Relaxed structures from a DFT study of CCCHCC adsorbed on Al/Rh-terminated RhAl(110)

They can include metastable forms and reference structures, such as a clean host or a free molecule. Learned potentials proposed many of the starting structures, and made any amorphous part.

A slab (Al32C5HRh32), relaxed in rev-vdW-DF2 with the first 32 atoms held:
70
Lattice="10.3569 0 0 -3.4523 9.7646 0 0 0 22.5" pbc="T T F"
Rh 0.863 1.221 6
Al 3.452 1.221 6
Rh 6.042 1.221 6
Al 8.631 1.221 6
Al 0 3.662 6
Rh 2.589 3.662 6
Al 5.178 3.662 6
Rh 7.768 3.662 6
Rh -0.863 6.103 6
Al 1.726 6.103 6
Rh 4.315 6.103 6
Al 6.905 6.103 6
Al -1.726 8.544 6
Rh 0.863 8.544 6
Al 3.452 8.544 6
Rh 6.042 8.544 6
Al 0 0 8.114
Rh 2.589 0 8.114
Al 5.178 0 8.114
Rh 7.768 0 8.114
Rh -0.863 2.441 8.114
Al 1.726 2.441 8.114
Rh 4.315 2.441 8.114
Al 6.905 2.441 8.114
Al -1.726 4.882 8.114
Rh 0.863 4.882 8.114
Al 3.452 4.882 8.114
Rh 6.042 4.882 8.114
Rh -2.589 7.324 8.114
Al 0 7.324 8.114
Rh 2.589 7.324 8.114
Al 5.179 7.324 8.114
Rh 0.862 1.22 10.239
Al 3.469 1.212 10.242
Rh 6.042 1.22 10.173
Al 8.615 1.228 10.24
Al -0.012 3.659 10.24
Rh 2.583 3.662 10.193
Al 5.181 3.668 10.234
Rh 7.758 3.662 10.186
Rh -0.862 6.103 10.209
Rh 4.314 6.103 10.183
Al -1.714 8.549 10.243
Rh 0.871 8.544 10.19
Al 3.451 8.538 10.236
Rh 6.05 8.543 10.196
Al 1.725 6.093 10.261
Al 6.905 6.111 10.258
Rh 4.358 2.45 12.235
Rh 4.278 9.761 12.237
Rh 9.433 2.542 12.3
Rh 0.766 4.796 12.34
Rh 6.024 4.911 12.256
Rh 2.605 7.296 12.258
Rh -2.482 7.4 12.338
Rh -0.795 9.675 12.304
Al 10.22 0.066 12.384
Al 1.865 2.377 12.369
Al 3.428 4.868 12.43
Al 5.202 7.338 12.423
Al 1.728 9.757 12.444
Al 6.909 2.452 12.451
Al 8.55 4.953 12.452
Al 0.082 7.248 12.456
C 0.549 3.291 13.763
C -2.291 8.865 13.778
C 1.126 0.079 14.602
C 0.763 2.378 14.64
C 0.96 1.226 15.365
H 0.916 1.196 16.456

A slab (Al32C5HRh32), relaxed in rev-vdW-DF2 with the first 32 atoms held:
70
Lattice="10.3569 0 0 -3.4523 9.7646 0 0 0 22.5" pbc="T T F"
Rh 0.863 1.221 6
Al 3.452 1.221 6
Rh 6.042 1.221 6
Al 8.631 1.221 6
Al 0 3.662 6
Rh 2.589 3.662 6
Al 5.178 3.662 6
Rh 7.768 3.662 6
Rh -0.863 6.103 6
Al 1.726 6.103 6
Rh 4.315 6.103 6
Al 6.905 6.103 6
Al -1.726 8.544 6
Rh 0.863 8.544 6
Al 3.452 8.544 6
Rh 6.042 8.544 6
Al 0 0 8.114
Rh 2.589 0 8.114
Al 5.178 0 8.114
Rh 7.768 0 8.114
Rh -0.863 2.441 8.114
Al 1.726 2.441 8.114
Rh 4.315 2.441 8.114
Al 6.905 2.441 8.114
Al -1.726 4.882 8.114
Rh 0.863 4.882 8.114
Al 3.452 4.882 8.114
Rh 6.042 4.882 8.114
Rh -2.589 7.324 8.114
Al 0 7.324 8.114
Rh 2.589 7.324 8.114
Al 5.179 7.324 8.114
Rh 0.856 1.218 10.174
Al 3.442 1.227 10.248
Rh 6.038 1.209 10.227
Al 8.625 1.212 10.247
Rh 7.768 3.646 10.193
Al 0.009 3.655 10.246
Rh 2.589 3.669 10.174
Al 5.19 3.661 10.236
Rh -0.848 6.108 10.193
Al 1.732 6.111 10.247
Rh 4.323 6.092 10.199
Al 6.934 6.082 10.244
Al -1.721 8.533 10.237
Rh 6.054 8.54 10.199
Rh 0.873 8.551 10.227
Al 3.44 8.553 10.224
Rh 4.309 2.512 12.238
Rh -0.932 9.746 12.238
Rh 9.507 2.395 12.253
Rh 0.911 4.885 12.253
Rh 6.183 4.875 12.333
Rh -2.537 7.191 12.334
Al 5.205 7.305 12.289
Rh 2.681 7.364 12.307
Rh 4.307 9.665 12.307
Al 1.732 2.437 12.396
Al -1.616 4.804 12.417
Al 3.503 4.913 12.427
Al 6.892 9.707 12.428
Al 6.907 2.405 12.453
Al 0.034 7.332 12.453
Al 4.982 0.139 12.575
C 6.434 6.434 13.758
C 2.744 9.046 13.793
C 3.787 8.302 14.121
C 5.655 6.982 14.625
C 4.619 7.714 15.113
H 4.41 7.861 16.176

A slab (Al32C5HRh32), relaxed in rev-vdW-DF2 with the first 32 atoms held:
70
Lattice="10.3569 0 0 -3.4523 9.7646 0 0 0 22.5" pbc="T T F"
Rh 0.863 1.221 6
Al 3.452 1.221 6
Rh 6.042 1.221 6
Al 8.631 1.221 6
Al 0 3.662 6
Rh 2.589 3.662 6
Al 5.178 3.662 6
Rh 7.768 3.662 6
Rh -0.863 6.103 6
Al 1.726 6.103 6
Rh 4.315 6.103 6
Al 6.905 6.103 6
Al -1.726 8.544 6
Rh 0.863 8.544 6
Al 3.452 8.544 6
Rh 6.042 8.544 6
Al 0 0 8.114
Rh 2.589 0 8.114
Al 5.178 0 8.114
Rh 7.768 0 8.114
Rh -0.863 2.441 8.114
Al 1.726 2.441 8.114
Rh 4.315 2.441 8.114
Al 6.905 2.441 8.114
Al -1.726 4.882 8.114
Rh 0.863 4.882 8.114
Al 3.452 4.882 8.114
Rh 6.042 4.882 8.114
Rh -2.589 7.324 8.114
Al 0 7.324 8.114
Rh 2.589 7.324 8.114
Al 5.179 7.324 8.114
Rh 6.053 1.22 10.19
Al 5.17 3.645 10.232
Rh 7.779 3.649 10.2
Rh 2.594 3.656 10.194
Rh -0.865 6.086 10.191
Al 1.737 6.093 10.233
Rh 4.303 6.104 10.172
Al 6.868 6.098 10.205
Rh 6.054 8.545 10.193
Al -1.717 8.563 10.219
Rh 0.875 8.553 10.181
Al 3.474 8.559 10.238
Rh 0.844 1.211 10.258
Al 3.455 1.213 10.256
Al 8.649 1.228 10.296
Al 0.013 3.649 10.257
Rh 5.985 4.866 12.213
Rh -2.553 7.348 12.225
Rh 2.628 7.327 12.238
Rh 7.796 0.018 12.275
Rh 4.334 2.398 12.264
Rh 0.938 4.799 12.3
Al 8.472 4.939 12.322
Al 0.113 7.257 12.315
Rh -0.841 9.632 12.346
Al 1.817 2.351 12.437
Al 6.931 2.44 12.432
Rh -0.746 2.559 12.422
Al 3.455 4.857 12.443
Al 5.202 7.343 12.387
Al 1.747 9.751 12.459
Al 10.283 0.103 12.839
C -0.59 4.171 13.787
C -2.205 8.765 13.863
C -1.74 7.533 14.161
C -0.843 5.292 14.372
C -1.102 6.555 14.928
H -0.726 6.79 15.93

A slab (Al32C5HRh32), relaxed in rev-vdW-DF2 with the first 32 atoms held:
70
Lattice="10.3569 0 0 -3.4523 9.7646 0 0 0 22.5" pbc="T T F"
Rh 0.863 1.221 6
Al 3.452 1.221 6
Rh 6.042 1.221 6
Al 8.631 1.221 6
Al 0 3.662 6
Rh 2.589 3.662 6
Al 5.178 3.662 6
Rh 7.768 3.662 6
Rh -0.863 6.103 6
Al 1.726 6.103 6
Rh 4.315 6.103 6
Al 6.905 6.103 6
Al -1.726 8.544 6
Rh 0.863 8.544 6
Al 3.452 8.544 6
Rh 6.042 8.544 6
Al 0 0 8.114
Rh 2.589 0 8.114
Al 5.178 0 8.114
Rh 7.768 0 8.114
Rh -0.863 2.441 8.114
Al 1.726 2.441 8.114
Rh 4.315 2.441 8.114
Al 6.905 2.441 8.114
Al -1.726 4.882 8.114
Rh 0.863 4.882 8.114
Al 3.452 4.882 8.114
Rh 6.042 4.882 8.114
Rh -2.589 7.324 8.114
Al 0 7.324 8.114
Rh 2.589 7.324 8.114
Al 5.179 7.324 8.114
Rh 0.857 1.237 10.185
Al 3.456 1.214 10.221
Rh 6.042 1.209 10.186
Al 8.636 1.215 10.246
Rh 2.595 3.649 10.221
Al 5.198 3.644 10.242
Rh 7.783 3.653 10.188
Rh -0.854 6.111 10.207
Al 1.734 6.107 10.233
Rh 4.323 6.097 10.195
Al 6.91 6.102 10.225
Rh 0.862 8.528 10.226
Rh 6.033 8.548 10.175
Al -1.741 8.553 10.244
Al 0.007 3.672 10.255
Al 3.453 8.531 10.251
Rh 2.571 0.058 12.223
Rh 6.086 4.87 12.235
Rh 7.703 7.32 12.239
Rh 4.446 2.31 12.291
Rh -0.836 2.446 12.263
Rh 0.947 4.949 12.301
Rh 2.629 7.211 12.317
Rh 4.329 9.734 12.255
Al 6.965 2.412 12.42
Al 3.553 4.782 12.393
Al -1.688 4.908 12.418
Al 1.768 9.667 12.418
Al 6.9 9.759 12.409
Al 1.734 2.493 12.502
Al 5.167 7.298 12.467
Al -0.192 7.463 12.541
C 1.054 6.648 13.762
C 3.45 2.996 13.876
C 1.617 5.573 14.286
C 2.981 3.756 14.775
C 2.292 4.851 15.261
H 2.341 5.194 16.297

A slab (Al32C5HRh32), relaxed in rev-vdW-DF2 with the first 32 atoms held:
70
Lattice="10.3569 0 0 -3.4523 9.7646 0 0 0 22.5" pbc="T T F"
Rh 0.863 1.221 6
Al 3.452 1.221 6
Rh 6.042 1.221 6
Al 8.631 1.221 6
Al 0 3.662 6
Rh 2.589 3.662 6
Al 5.178 3.662 6
Rh 7.768 3.662 6
Rh -0.863 6.103 6
Al 1.726 6.103 6
Rh 4.315 6.103 6
Al 6.905 6.103 6
Al -1.726 8.544 6
Rh 0.863 8.544 6
Al 3.452 8.544 6
Rh 6.042 8.544 6
Al 0 0 8.114
Rh 2.589 0 8.114
Al 5.178 0 8.114
Rh 7.768 0 8.114
Rh -0.863 2.441 8.114
Al 1.726 2.441 8.114
Rh 4.315 2.441 8.114
Al 6.905 2.441 8.114
Al -1.726 4.882 8.114
Rh 0.863 4.882 8.114
Al 3.452 4.882 8.114
Rh 6.042 4.882 8.114
Rh -2.589 7.324 8.114
Al 0 7.324 8.114
Rh 2.589 7.324 8.114
Al 5.179 7.324 8.114
Rh 0.878 1.208 10.209
Rh 6.031 1.233 10.185
Al 8.628 1.22 10.219
Rh 2.597 3.646 10.197
Al 0.01 3.651 10.238
Rh 7.746 3.665 10.202
Rh -0.854 6.104 10.177
Al 1.736 6.097 10.226
Rh 4.338 6.092 10.211
Al 6.908 6.092 10.25
Al -1.709 8.547 10.245
Al 3.444 8.546 10.229
Rh 6.046 8.519 10.21
Rh 0.856 8.557 10.18
Al 3.458 1.228 10.256
Al 5.18 3.672 10.263
Rh 7.761 0.016 12.219
Rh 9.462 2.448 12.23
Rh 0.906 4.851 12.238
Rh 2.574 7.309 12.223
Rh 4.341 2.471 12.259
Rh -2.458 7.239 12.263
Rh -0.757 9.718 12.274
Al 6.859 9.758 12.325
Al -1.636 4.834 12.42
Al 3.478 4.898 12.441
Rh 6.162 4.935 12.385
Al 0.055 7.284 12.437
Al 1.761 9.751 12.424
Al 1.728 2.419 12.517
Al 6.904 2.461 12.465
Al 5.051 7.381 12.495
C 1.334 0.898 13.797
C 6.383 6.418 13.792
C 6.957 7.472 14.299
C -2.54 9.677 14.511
C 7.299 8.559 15.118
H 7.106 8.541 16.195
